Relaxed crystal structures

V6PtGe (Pm-3), relaxed in OFR2:
{"group": "Pm-3", "cell": {"a": 4.744}, "sites": [["V", "6f", 0.2503, 0, 0.5], ["Pt", "1a", 0, 0, 0], ["Ge", "1b", 0.5, 0.5, 0.5]]}
